Relaxed structures from a DFT study of SiCl4 adsorbed on Ge(111), with one Cl on each top Ge atom

They can include metastable forms and reference structures, such as a clean host or a free molecule. Learned potentials proposed many of the starting structures, and made any amorphous part.

A slab (Cl13Ge54H9Si), relaxed in r2SCAN+rVV10 with the first 27 atoms held:
77
Lattice="11.9997 0 0 -5.9999 10.3921 0 0 0 32" pbc="T T F"
H 0 0 5
H 4 0 5
H 8 0 5
H -2 3.464 5
H 2 3.464 5
H 6 3.464 5
H -4 6.928 5
H 0 6.928 5
H 4 6.928 5
Ge 0 0 6.541
Ge 4 0 6.541
Ge 8 0 6.541
Ge -2 3.464 6.541
Ge 2 3.464 6.541
Ge 6 3.464 6.541
Ge -4 6.928 6.541
Ge 0 6.928 6.541
Ge 4 6.928 6.541
Ge 0 2.309 7.357
Ge 4 2.309 7.357
Ge 8 2.309 7.357
Ge -2 5.773 7.357
Ge 2 5.773 7.357
Ge 6 5.773 7.357
Ge -4 9.237 7.357
Ge 0 9.237 7.357
Ge 4 9.237 7.357
Ge 0.003 2.308 9.793
Ge 4.003 2.307 9.792
Ge 8.002 2.308 9.793
Ge -1.997 5.771 9.794
Ge 2.002 5.771 9.793
Ge 6.003 5.771 9.793
Ge -3.996 9.235 9.793
Ge 0.002 9.236 9.793
Ge 4.003 9.235 9.793
Ge 2.005 1.152 10.613
Ge 6.004 1.152 10.614
Ge 10.004 1.153 10.611
Ge 0.004 4.616 10.617
Ge 4.005 4.615 10.613
Ge 8.005 4.616 10.617
Ge -1.995 8.079 10.617
Ge 2.004 8.079 10.611
Ge 6.005 8.079 10.611
Ge 2.008 1.152 13.06
Ge 6.005 1.151 13.062
Ge 10.006 1.151 13.058
Ge 0.006 4.615 13.067
Ge 4.006 4.614 13.061
Ge 8.006 4.615 13.067
Ge -1.994 8.079 13.067
Ge 2.006 8.079 13.058
Ge 6.006 8.079 13.058
Ge -1.992 3.457 13.843
Ge 2.008 3.459 13.841
Ge 6.007 3.459 13.842
Ge -3.995 6.925 13.843
Ge 0.01 6.925 13.843
Ge 4.008 6.923 13.832
Ge -5.991 10.388 13.832
Ge -1.992 10.388 13.841
Ge 2.008 10.387 13.834
Cl -1.988 3.444 15.999
Cl 2.013 3.456 15.996
Cl 6.011 3.457 15.996
Cl -3.999 6.928 15.999
Cl 0.023 6.928 15.999
Cl 4.012 6.922 15.985
Cl -5.988 10.385 15.985
Cl -1.989 10.386 15.996
Cl 2.016 10.383 15.988
Cl 10.04 0.738 18.979
Cl 2.392 8.266 18.987
Cl 5.697 8.27 18.955
Si 4.05 9.22 19.646
Cl 4.07 9.215 21.667

A slab (Cl13Ge54H9Si), relaxed in r2SCAN+rVV10 with the first 27 atoms held:
77
Lattice="11.9997 0 0 -5.9999 10.3921 0 0 0 32" pbc="T T F"
H 0 0 5
H 4 0 5
H 8 0 5
H -2 3.464 5
H 2 3.464 5
H 6 3.464 5
H -4 6.928 5
H 0 6.928 5
H 4 6.928 5
Ge 0 0 6.541
Ge 4 0 6.541
Ge 8 0 6.541
Ge -2 3.464 6.541
Ge 2 3.464 6.541
Ge 6 3.464 6.541
Ge -4 6.928 6.541
Ge 0 6.928 6.541
Ge 4 6.928 6.541
Ge 0 2.309 7.357
Ge 4 2.309 7.357
Ge 8 2.309 7.357
Ge -2 5.773 7.357
Ge 2 5.773 7.357
Ge 6 5.773 7.357
Ge -4 9.237 7.357
Ge 0 9.237 7.357
Ge 4 9.237 7.357
Ge 0.002 2.308 9.793
Ge 4.003 2.307 9.793
Ge 8.001 2.307 9.793
Ge -1.997 5.771 9.794
Ge 2.002 5.771 9.793
Ge 6.003 5.771 9.793
Ge -3.997 9.236 9.793
Ge 0.002 9.237 9.793
Ge 4.002 9.236 9.793
Ge 2.005 1.152 10.613
Ge 6.004 1.152 10.619
Ge 10.003 1.152 10.613
Ge 0.004 4.616 10.615
Ge 4.004 4.615 10.613
Ge 8.004 4.615 10.613
Ge -1.995 8.08 10.613
Ge 2.003 8.081 10.613
Ge 6.004 8.08 10.611
Ge 2.006 1.152 13.061
Ge 6.005 1.151 13.071
Ge 10.005 1.152 13.061
Ge 0.005 4.615 13.064
Ge 4.005 4.615 13.061
Ge 8.005 4.615 13.061
Ge -1.994 8.079 13.062
Ge 2.004 8.079 13.06
Ge 6.005 8.079 13.057
Ge -1.994 3.459 13.841
Ge 2.007 3.46 13.841
Ge 6.006 3.462 13.843
Ge -3.994 6.924 13.834
Ge 0.007 6.924 13.841
Ge 4.006 6.924 13.832
Ge -5.993 10.388 13.834
Ge -1.996 10.386 13.843
Ge 2.009 10.386 13.843
Cl -1.992 3.456 15.996
Cl 2.014 3.456 15.996
Cl 6.01 3.471 15.999
Cl -3.994 6.923 15.988
Cl 0.011 6.925 15.996
Cl 4.012 6.923 15.986
Cl -5.989 10.381 15.987
Cl -2.001 10.378 16
Cl 2.022 10.379 15.999
Cl 5.97 6.17 18.982
Cl -4.365 9.025 18.995
Cl 4.33 9.04 18.979
Si 5.974 8.077 19.658
Cl 5.965 8.074 21.679

A slab (Cl13Ge54H9Si), relaxed in r2SCAN+rVV10 with the first 27 atoms held:
77
Lattice="11.9997 0 0 -5.9999 10.3921 0 0 0 32" pbc="T T F"
H 0 0 5
H 4 0 5
H 8 0 5
H -2 3.464 5
H 2 3.464 5
H 6 3.464 5
H -4 6.928 5
H 0 6.928 5
H 4 6.928 5
Ge 0 0 6.541
Ge 4 0 6.541
Ge 8 0 6.541
Ge -2 3.464 6.541
Ge 2 3.464 6.541
Ge 6 3.464 6.541
Ge -4 6.928 6.541
Ge 0 6.928 6.541
Ge 4 6.928 6.541
Ge 0 2.309 7.357
Ge 4 2.309 7.357
Ge 8 2.309 7.357
Ge -2 5.773 7.357
Ge 2 5.773 7.357
Ge 6 5.773 7.357
Ge -4 9.237 7.357
Ge 0 9.237 7.357
Ge 4 9.237 7.357
Ge 0.003 2.307 9.794
Ge 4.003 2.305 9.793
Ge 8.002 2.307 9.794
Ge -1.997 5.771 9.794
Ge 2.002 5.771 9.793
Ge 6.003 5.771 9.793
Ge -3.995 9.237 9.793
Ge 0 9.237 9.793
Ge 4.003 9.236 9.793
Ge 2.004 1.152 10.618
Ge 6.005 1.152 10.618
Ge 10.004 1.152 10.616
Ge 0.004 4.616 10.616
Ge 4.004 4.613 10.608
Ge 8.004 4.616 10.616
Ge -1.996 8.079 10.618
Ge 2.002 8.081 10.608
Ge 6.007 8.081 10.608
Ge 2.005 1.152 13.069
Ge 6.006 1.152 13.069
Ge 10.006 1.151 13.066
Ge 0.006 4.615 13.066
Ge 4.006 4.611 13.053
Ge 8.005 4.615 13.066
Ge -1.994 8.078 13.069
Ge 2.002 8.081 13.053
Ge 6.009 8.081 13.053
Ge -1.993 3.46 13.843
Ge 2.009 3.462 13.844
Ge 6.005 3.462 13.844
Ge -3.996 6.924 13.844
Ge 0.01 6.924 13.844
Ge 4.007 6.924 13.808
Ge -5.994 10.385 13.844
Ge -1.993 10.388 13.845
Ge 2.008 10.385 13.844
Cl -1.989 3.457 15.998
Cl 2.022 3.473 15.999
Cl 5.999 3.473 15.999
Cl 0.031 6.923 15.999
Cl 4.013 6.922 15.959
Cl 7.991 6.924 15.999
Cl -1.989 10.385 16.001
Cl 2.019 10.367 15.999
Cl 6.003 10.366 15.999
Cl 3.973 5.014 19.035
Cl 2.337 7.884 19.033
Cl 5.641 7.867 19.055
Si 3.979 6.92 19.715
Cl 3.965 6.913 21.737

A slab (Cl13Ge54H9Si), relaxed in r2SCAN+rVV10 with the first 27 atoms held:
77
Lattice="11.9997 0 0 -5.9999 10.3921 0 0 0 32" pbc="T T F"
H 0 0 5
H 4 0 5
H 8 0 5
H -2 3.464 5
H 2 3.464 5
H 6 3.464 5
H -4 6.928 5
H 0 6.928 5
H 4 6.928 5
Ge 0 0 6.541
Ge 4 0 6.541
Ge 8 0 6.541
Ge -2 3.464 6.541
Ge 2 3.464 6.541
Ge 6 3.464 6.541
Ge -4 6.928 6.541
Ge 0 6.928 6.541
Ge 4 6.928 6.541
Ge 0 2.309 7.357
Ge 4 2.309 7.357
Ge 8 2.309 7.357
Ge -2 5.773 7.357
Ge 2 5.773 7.357
Ge 6 5.773 7.357
Ge -4 9.237 7.357
Ge 0 9.237 7.357
Ge 4 9.237 7.357
Ge 0.004 2.309 9.793
Ge 4.001 2.308 9.793
Ge 8.002 2.308 9.793
Ge -1.997 5.771 9.794
Ge 2.002 5.769 9.793
Ge 6.002 5.772 9.794
Ge -3.998 9.235 9.794
Ge 0.002 9.235 9.793
Ge 4.003 9.235 9.793
Ge 2.003 1.151 10.617
Ge 6.002 1.153 10.61
Ge 10.006 1.153 10.609
Ge 0.004 4.616 10.619
Ge 4.004 4.616 10.618
Ge 8.004 4.616 10.616
Ge -1.996 8.079 10.615
Ge 2.004 8.077 10.608
Ge 6.004 8.08 10.617
Ge 2.003 1.151 13.068
Ge 6.001 1.154 13.055
Ge 10.007 1.154 13.055
Ge 0.004 4.617 13.07
Ge 4.005 4.617 13.069
Ge 8.005 4.615 13.065
Ge -1.995 8.079 13.064
Ge 2.005 8.077 13.053
Ge 6.004 8.08 13.067
Ge -1.995 3.458 13.844
Ge 2.007 3.46 13.845
Ge 6.007 3.458 13.843
Ge -3.994 6.924 13.843
Ge 0.008 6.928 13.844
Ge 4.004 6.927 13.845
Ge -5.997 10.389 13.845
Ge -1.993 10.388 13.841
Ge 2.006 10.388 13.812
Cl 11.993 0 16
Cl 6.018 3.437 15.998
Cl 9.998 3.445 15.999
Cl 2.012 3.456 16
Cl -3.989 6.921 15.998
Cl 0.021 6.941 15.999
Cl 3.998 6.933 16
Cl -1.973 10.383 15.996
Cl 2.024 10.374 15.965
Cl 6.081 0.981 18.946
Cl 9.378 1.106 19.118
Cl 1.837 8.578 19.098
Si 7.729 0.105 19.728
Cl 7.623 0.149 21.746
